Relaxed surfaces of MoW3 (Fm-3m)

Miller indices refer to the conventional cell with roughly a = 6.3 Å. A slab's termination, or an adsorbate's site, needn't be the most stable one. Unless it was free, the lattice is the bulk crystal's, which may come from another functional.

A (110) slab (7 Mo and 21 W atoms), relaxed in r2SCAN:
28
Lattice="4.4751 0 0 0 6.3288 0 0 0 28.1654" pbc="T T F"
Mo 0 0 7.425
W 0 3.164 7.449
W 2.238 1.594 7.462
W 2.238 4.735 7.462
W 2.238 0 9.602
W 0 1.584 9.597
Mo 2.238 3.164 9.606
W 0 4.745 9.597
Mo 0 0 11.843
W 2.238 1.581 11.846
W 0 3.164 11.847
W 2.238 4.748 11.846
W 2.238 0 14.083
W 0 1.582 14.083
Mo 2.238 3.164 14.083
W 0 4.747 14.083
Mo 0 0 16.322
W 2.238 1.581 16.319
W 0 3.164 16.319
W 2.238 4.748 16.319
W 2.238 0 18.563
W 0 1.584 18.569
Mo 2.238 3.164 18.559
W 0 4.745 18.569
Mo 0 0 20.741
W 2.238 1.594 20.703
W 0 3.164 20.716
W 2.238 4.735 20.703

A (111) slab (4 Mo and 12 W atoms), relaxed in r2SCAN with the first 6 atoms held:
16
Lattice="4.4751 0 0 -2.2376 3.8756 0 0 0 28.4423" pbc="T T F"
W 2.238 1.292 11.937
W 0 0 12.851
W 0 2.584 13.764
Mo 2.238 1.292 14.678
W 0 0 15.591
W 0 2.584 16.505
Mo 0 0 7.622
W 0 2.584 8.367
W 2.238 1.292 9.092
W 0 0 10.108
Mo 0 2.584 10.992
W 2.238 1.292 17.455
Mo 0 0 18.326
W 0 2.584 19.393
W 2.238 1.292 20.091
W 0 0 20.788

A (331) slab (14 Mo and 42 W atoms), relaxed in r2SCAN:
56
Lattice="4.4751 0 0 0 19.5067 0 0 0 24.9035" pbc="T T F"
Mo 0 19.353 7.558
W 2.238 17.905 7.898
W 0 8.039 7.975
W 2.238 6.597 8.246
W 0 16.364 8.224
W 0 5.063 8.603
W 2.238 14.884 8.554
Mo 2.238 3.569 8.863
Mo 0 13.311 8.897
W 0 2.019 9.207
W 2.238 11.809 9.261
W 2.238 0.532 9.498
W 0 10.256 9.535
W 2.238 8.759 9.814
W 0 18.465 9.898
Mo 0 7.178 10.286
Mo 2.238 16.943 10.282
W 0 15.393 10.645
W 2.238 5.664 10.659
W 0 4.102 11.012
W 2.238 13.869 11.002
W 2.238 2.589 11.337
W 0 12.334 11.34
Mo 0 1.043 11.702
Mo 2.238 10.8 11.679
W 0 9.262 12.03
W 2.238 19.011 12.055
W 2.238 7.7 12.452
W 0 17.453 12.452
W 2.238 15.896 12.848
W 0 6.138 12.874
Mo 2.238 4.601 13.224
Mo 0 14.357 13.202
W 0 3.066 13.563
W 2.238 12.811 13.567
W 2.238 1.531 13.902
W 0 11.298 13.891
W 2.238 9.736 14.244
W 0 0.007 14.258
Mo 0 8.222 14.618
Mo 2.238 17.964 14.622
W 0 16.441 15.005
W 2.238 6.641 15.09
W 0 5.144 15.368
W 2.238 14.868 15.406
W 2.238 3.591 15.642
W 0 13.381 15.697
Mo 0 2.089 16.007
Mo 2.238 11.831 16.041
W 2.238 0.516 16.349
W 0 10.337 16.3
W 2.238 8.803 16.657
W 0 18.543 16.68
W 0 7.361 16.928
W 2.238 17.002 17.006
Mo 0 15.554 17.345

A (211) slab (8 Mo and 24 W atoms), relaxed in r2SCAN:
32
Lattice="4.4751 0 0 0 10.9618 0 0 0 23.783" pbc="T T F"
Mo 0 0.057 7.536
W 0 5.555 7.542
W 0 2.842 7.572
W 0 8.287 7.563
W 2.238 4.594 8.643
Mo 2.238 7.336 8.642
W 2.238 10.068 8.644
W 2.238 1.856 8.655
W 0 0.877 9.939
Mo 0 3.622 9.953
W 0 6.358 9.95
W 0 9.108 9.957
W 2.238 2.727 11.213
W 2.238 5.473 11.225
W 2.238 8.211 11.219
Mo 2.238 10.955 11.218
W 0 1.835 12.558
W 0 4.581 12.57
Mo 0 7.315 12.565
W 0 10.059 12.564
W 2.238 0.95 13.833
Mo 2.238 3.686 13.83
W 2.238 6.431 13.844
W 2.238 9.162 13.826
W 0 2.714 15.141
W 0 5.452 15.128
W 0 8.202 15.139
Mo 0 10.934 15.141
W 2.238 1.753 16.241
W 2.238 4.466 16.211
Mo 2.238 7.251 16.247
W 2.238 9.983 16.22
